Relaxed structures: P2/c ZnWO4(010) on R-3m NaHF2(01-12)

3 cells of ZnWO4(010) on 4 of NaHF2(01-12), with [10-1] along [2-1-10]; the film is strained by +1.2% and −3.9% in the plane and +2.0% along its normal. The learned potential PET-MAD placed the film on the substrate, for up to three pairs of terminations. DFT then relaxed up to 6 Å on each side of the interface, with the rest of the substrate held and the rest of the film rigid, and the same atoms of each slab alone.

The interface (56 F, 28 H, 28 Na, 96 O, 24 W and 24 Zn atoms), relaxed in r2SCAN+rVV10:
256
Lattice="-6.7182 0 0 -3.3591 -9.9352 0 0 0 53.76" pbc="T T F"
F -8.399 -8.352 6.549
F -5.04 -8.352 6.549
F -5.04 -3.385 6.549
F -1.681 -3.385 6.549
H -8.399 -9.377 6.907
H -5.04 -9.377 6.907
H -5.04 -4.41 6.907
H -1.681 -4.41 6.907
Na -6.72 -6.979 6.987
Na -3.361 -6.979 6.987
Na -6.72 -2.011 6.987
Na -3.361 -2.011 6.987
F -8.398 -5.52 7.322
F -5.039 -5.52 7.322
F -5.039 -0.552 7.322
F -1.68 -0.552 7.322
F -6.719 -7.155 9.232
F -3.36 -7.155 9.232
F -6.719 -2.187 9.232
F -3.36 -2.187 9.232
Na -8.4 -5.705 9.627
Na -5.041 -5.705 9.627
Na -5.041 -0.738 9.627
Na -1.682 -0.738 9.627
H -6.719 -8.194 9.672
H -3.36 -8.194 9.672
H -6.719 -3.226 9.672
H -3.36 -3.226 9.672
F -6.72 -9.241 10.102
F -3.361 -9.241 10.102
F -6.72 -4.273 10.102
F -3.361 -4.273 10.102
F -8.398 -5.981 11.911
F -5.039 -5.981 11.911
F -5.039 -1.013 11.911
F -1.68 -1.013 11.911
Na -6.718 -9.511 12.355
Na -3.359 -9.511 12.355
H -8.398 -7.027 12.355
H -5.039 -7.027 12.355
Na -6.718 -4.543 12.355
Na -3.359 -4.543 12.355
H -5.039 -2.059 12.355
H -1.68 -2.059 12.355
F -8.398 -8.072 12.798
F -5.039 -8.072 12.798
F -5.039 -3.105 12.798
F -1.68 -3.105 12.798
F -6.718 -9.813 14.589
F -3.359 -9.813 14.589
F -6.718 -4.845 14.589
F -3.359 -4.845 14.589
Na -8.398 -8.375 15.033
Na -5.039 -8.375 15.033
H -6.718 -5.891 15.033
H -3.359 -5.891 15.033
Na -5.039 -3.407 15.033
Na -1.68 -3.407 15.033
H -6.718 -0.923 15.033
H -3.359 -0.923 15.033
F -6.718 -6.937 15.476
F -3.359 -6.937 15.476
F -6.718 -1.969 15.476
F -3.359 -1.969 15.476
F -8.398 -8.677 17.268
F -5.039 -8.677 17.268
F -5.039 -3.709 17.268
F -1.68 -3.709 17.268
H -8.398 -9.723 17.711
H -5.039 -9.723 17.711
Na -6.718 -7.239 17.711
Na -3.359 -7.239 17.711
H -5.039 -4.755 17.711
H -1.68 -4.755 17.711
Na -6.718 -2.271 17.711
Na -3.359 -2.271 17.711
F -8.398 -5.801 18.155
F -5.039 -5.801 18.155
F -5.039 -0.834 18.155
F -1.68 -0.834 18.155
F -6.739 -2.517 19.95
F -6.72 -7.509 19.986
F -3.36 -7.47 20.001
F -3.344 -2.568 19.96
H -3.342 -8.54 20.338
H -6.751 -8.57 20.412
H -3.364 -3.6 20.42
H -6.725 -3.545 20.403
Na -5.021 -1.138 20.384
Na -1.704 -1.074 20.389
Na -8.373 -6.06 20.459
Na -5.069 -6.069 20.492
F -3.326 -9.634 20.672
F -6.763 -9.62 20.815
F -6.723 -4.565 20.897
F -3.359 -4.63 20.898
F -5.022 -1.395 22.683
F -1.679 -1.288 22.675
F -8.278 -6.171 22.778
Na -3.339 -9.788 22.878
F -5.013 -8.383 22.868
H -5.09 -7.32 22.925
F -5.162 -6.114 22.863
H -8.354 -7.331 23.023
Na -6.717 -9.756 23.124
Na -3.341 -4.906 23.122
Na -6.733 -4.539 23.146
F -8.426 -8.397 23.212
H -4.874 -2.281 23.31
H -1.846 -2.217 23.276
F -4.742 -3.301 23.914
F -2.004 -3.187 23.86
O -3.145 -5.133 25.409
O -6.914 -4.569 25.424
O -6.547 -1.679 25.39
O -3.554 -1.108 25.352
O -6.52 -8.309 25.459
O -3.563 -7.915 25.468
Zn -3.37 -3.117 25.664
Zn -6.737 -6.431 25.994
Zn -3.348 -9.775 26.067
W -6.719 -9.722 26.524
W -3.368 -6.491 26.518
W -6.72 -3.112 26.456
O -5.142 -6.166 27.049
O -4.926 -3.404 26.973
O -1.802 -2.83 26.973
O -8.491 -9.46 27.094
O -8.303 -6.757 27.082
O -1.594 -0.097 27.066
O -6.614 -8.399 28.245
O -3.465 -7.801 28.244
O -3.253 -5.106 28.186
O -6.821 -4.454 28.162
O -6.629 -1.795 28.161
O -3.482 -1.167 28.186
W -5.032 -4.766 28.678
W -1.704 -1.502 28.688
W -8.395 -8.092 28.756
Zn -1.67 -4.79 29.397
Zn -5.063 -1.474 29.411
Zn -5.039 -8.097 29.467
O -8.716 -9.477 29.842
O -8.087 -6.715 29.849
O -5.357 -6.125 29.791
O -4.719 -3.4 29.784
O -2.01 -2.867 29.794
O -1.376 -0.137 29.793
O -6.403 -8.384 31.221
O -3.684 -7.811 31.225
O -3.044 -5.072 31.221
O -7.043 -4.5 31.225
O -6.403 -1.76 31.221
O -3.684 -1.188 31.225
Zn -3.365 -9.754 31.582
Zn -6.724 -6.442 31.582
Zn -3.365 -3.131 31.582
W -6.724 -9.752 32.334
W -3.365 -6.44 32.334
W -6.724 -3.128 32.334
O -8.518 -9.428 32.822
O -8.292 -6.77 32.821
O -5.159 -6.116 32.822
O -4.933 -3.459 32.821
O -1.799 -2.804 32.822
O -1.574 -0.147 32.821
O -6.611 -8.427 34.005
O -3.478 -7.774 34.005
O -3.252 -5.115 34.005
O -6.837 -4.462 34.005
O -6.611 -1.804 34.005
O -3.478 -1.151 34.005
W -8.404 -8.1 34.493
W -5.045 -4.788 34.493
W -1.685 -1.476 34.493
Zn -5.044 -8.099 35.244
Zn -1.685 -4.787 35.244
Zn -5.044 -1.475 35.244
O -8.723 -9.468 35.605
O -8.078 -6.728 35.601
O -5.364 -6.157 35.605
O -4.719 -3.417 35.601
O -2.005 -2.845 35.605
O -1.36 -0.105 35.601
O -6.403 -8.384 37.025
O -3.684 -7.811 37.029
O -3.044 -5.072 37.025
O -7.043 -4.5 37.029
O -6.403 -1.76 37.025
O -3.684 -1.188 37.029
Zn -3.365 -9.754 37.386
Zn -6.724 -6.442 37.386
Zn -3.365 -3.131 37.386
W -6.724 -9.752 38.138
W -3.365 -6.44 38.138
W -6.724 -3.128 38.138
O -8.518 -9.428 38.627
O -8.292 -6.77 38.625
O -5.159 -6.116 38.627
O -4.933 -3.459 38.625
O -1.799 -2.804 38.627
O -1.574 -0.147 38.625
O -6.611 -8.427 39.809
O -3.478 -7.774 39.81
O -3.252 -5.115 39.809
O -6.837 -4.462 39.81
O -6.611 -1.804 39.809
O -3.478 -1.151 39.81
W -8.404 -8.1 40.297
W -5.045 -4.788 40.297
W -1.685 -1.476 40.297
Zn -5.044 -8.099 41.049
Zn -1.685 -4.787 41.049
Zn -5.044 -1.475 41.049
O -8.723 -9.468 41.41
O -8.078 -6.728 41.405
O -5.364 -6.157 41.41
O -4.719 -3.417 41.405
O -2.005 -2.845 41.41
O -1.36 -0.105 41.405
O -6.399 -8.384 42.813
O -3.681 -7.817 42.817
O -3.04 -5.073 42.813
O -7.04 -4.505 42.817
O -6.399 -1.761 42.813
O -3.681 -1.194 42.817
Zn -3.361 -9.756 43.209
Zn -6.72 -6.444 43.209
Zn -3.361 -3.133 43.209
W -6.719 -9.755 43.912
W -3.36 -6.444 43.912
W -6.719 -3.132 43.912
O -8.5 -9.448 44.43
O -8.3 -6.754 44.426
O -5.141 -6.136 44.43
O -4.941 -3.442 44.426
O -1.782 -2.825 44.43
O -1.582 -0.131 44.426
O -6.625 -8.389 45.587
O -3.457 -7.817 45.589
O -3.266 -5.078 45.587
O -6.816 -4.505 45.589
O -6.625 -1.766 45.587
O -3.457 -1.193 45.589
W -8.401 -8.107 46.151
W -5.041 -4.795 46.151
W -1.682 -1.484 46.151
Zn -5.04 -8.106 46.651
Zn -1.681 -4.794 46.651
Zn -5.04 -1.482 46.651
O -8.586 -9.524 47.212
O -8.213 -6.686 47.209
O -5.227 -6.213 47.212
O -4.854 -3.374 47.209
O -1.868 -2.901 47.212
O -1.495 -0.062 47.209

The strained slab of P2/c ZnWO4(010) alone (96 O, 24 W and 24 Zn atoms), relaxed in r2SCAN+rVV10:
144
Lattice="-6.7182 0 0 -3.3591 -9.9352 0 0 0 35.84" pbc="T T F"
O -6.537 -8.337 7.021
O -3.559 -7.854 7.022
O -3.178 -5.025 7.021
O -6.918 -4.542 7.022
O -6.537 -1.714 7.021
O -3.559 -1.23 7.022
Zn -3.368 -9.751 7.58
Zn -6.727 -6.44 7.58
Zn -3.368 -3.128 7.58
W -6.728 -9.751 8.087
W -3.369 -6.439 8.087
W -6.728 -3.128 8.087
O -8.504 -9.463 8.649
O -8.31 -6.726 8.648
O -5.145 -6.152 8.649
O -4.951 -3.414 8.649
O -1.786 -2.84 8.648
O -1.592 -0.103 8.648
O -6.624 -8.406 9.801
O -3.47 -7.783 9.802
O -3.265 -5.095 9.801
O -6.829 -4.471 9.802
O -6.624 -1.783 9.801
O -3.47 -1.159 9.802
W -8.406 -8.094 10.317
W -5.047 -4.782 10.317
W -1.688 -1.47 10.317
Zn -5.047 -8.094 11.028
Zn -1.688 -4.782 11.028
Zn -5.047 -1.47 11.028
O -8.726 -9.465 11.417
O -8.085 -6.723 11.417
O -5.367 -6.153 11.417
O -4.726 -3.411 11.417
O -2.008 -2.841 11.417
O -1.367 -0.1 11.417
O -6.405 -8.38 12.826
O -3.686 -7.808 12.83
O -3.046 -5.069 12.826
O -7.045 -4.496 12.83
O -6.405 -1.757 12.826
O -3.686 -1.184 12.83
Zn -3.368 -9.75 13.187
Zn -6.727 -6.439 13.187
Zn -3.368 -3.127 13.187
W -6.726 -9.748 13.939
W -3.367 -6.437 13.939
W -6.726 -3.125 13.939
O -8.52 -9.424 14.427
O -8.294 -6.767 14.426
O -5.161 -6.112 14.427
O -4.935 -3.455 14.426
O -1.802 -2.801 14.427
O -1.576 -0.143 14.426
O -6.614 -8.424 15.61
O -3.48 -7.77 15.611
O -3.255 -5.112 15.61
O -6.839 -4.459 15.611
O -6.614 -1.8 15.61
O -3.48 -1.147 15.611
W -8.406 -8.096 16.098
W -5.047 -4.784 16.098
W -1.688 -1.473 16.098
Zn -5.046 -8.095 16.849
Zn -1.687 -4.783 16.849
Zn -5.046 -1.472 16.849
O -8.726 -9.465 17.21
O -8.08 -6.725 17.206
O -5.367 -6.153 17.21
O -4.721 -3.413 17.206
O -2.008 -2.841 17.21
O -1.362 -0.101 17.206
O -6.405 -8.38 18.63
O -3.686 -7.808 18.634
O -3.046 -5.069 18.63
O -7.045 -4.496 18.634
O -6.405 -1.757 18.63
O -3.686 -1.184 18.634
Zn -3.368 -9.75 18.992
Zn -6.727 -6.439 18.992
Zn -3.368 -3.127 18.992
W -6.726 -9.748 19.744
W -3.367 -6.437 19.744
W -6.726 -3.125 19.744
O -8.52 -9.424 20.232
O -8.294 -6.767 20.23
O -5.161 -6.112 20.232
O -4.935 -3.455 20.23
O -1.802 -2.801 20.232
O -1.576 -0.143 20.23
O -6.614 -8.424 21.414
O -3.48 -7.77 21.415
O -3.255 -5.112 21.414
O -6.839 -4.459 21.415
O -6.614 -1.8 21.414
O -3.48 -1.147 21.415
W -8.406 -8.096 21.902
W -5.047 -4.784 21.902
W -1.688 -1.473 21.902
Zn -5.046 -8.095 22.654
Zn -1.687 -4.783 22.654
Zn -5.046 -1.472 22.654
O -8.726 -9.465 23.015
O -8.08 -6.725 23.01
O -5.367 -6.153 23.015
O -4.721 -3.413 23.01
O -2.008 -2.841 23.015
O -1.362 -0.101 23.01
O -6.402 -8.381 24.418
O -3.684 -7.813 24.422
O -3.043 -5.069 24.418
O -7.043 -4.502 24.422
O -6.402 -1.757 24.418
O -3.684 -1.19 24.422
Zn -3.363 -9.752 24.814
Zn -6.722 -6.441 24.814
Zn -3.363 -3.129 24.814
W -6.721 -9.752 25.517
W -3.362 -6.44 25.517
W -6.721 -3.128 25.517
O -8.503 -9.444 26.035
O -8.303 -6.75 26.031
O -5.144 -6.133 26.035
O -4.943 -3.438 26.031
O -1.784 -2.821 26.035
O -1.584 -0.127 26.031
O -6.628 -8.386 27.192
O -3.459 -7.813 27.194
O -3.269 -5.074 27.192
O -6.818 -4.501 27.194
O -6.628 -1.762 27.192
O -3.459 -1.189 27.194
W -8.403 -8.103 27.756
W -5.044 -4.792 27.756
W -1.685 -1.48 27.756
Zn -5.043 -8.102 28.256
Zn -1.683 -4.79 28.256
Zn -5.043 -1.479 28.256
O -8.589 -9.521 28.817
O -8.216 -6.682 28.814
O -5.229 -6.209 28.817
O -4.857 -3.37 28.814
O -1.87 -2.897 28.817
O -1.498 -0.059 28.814
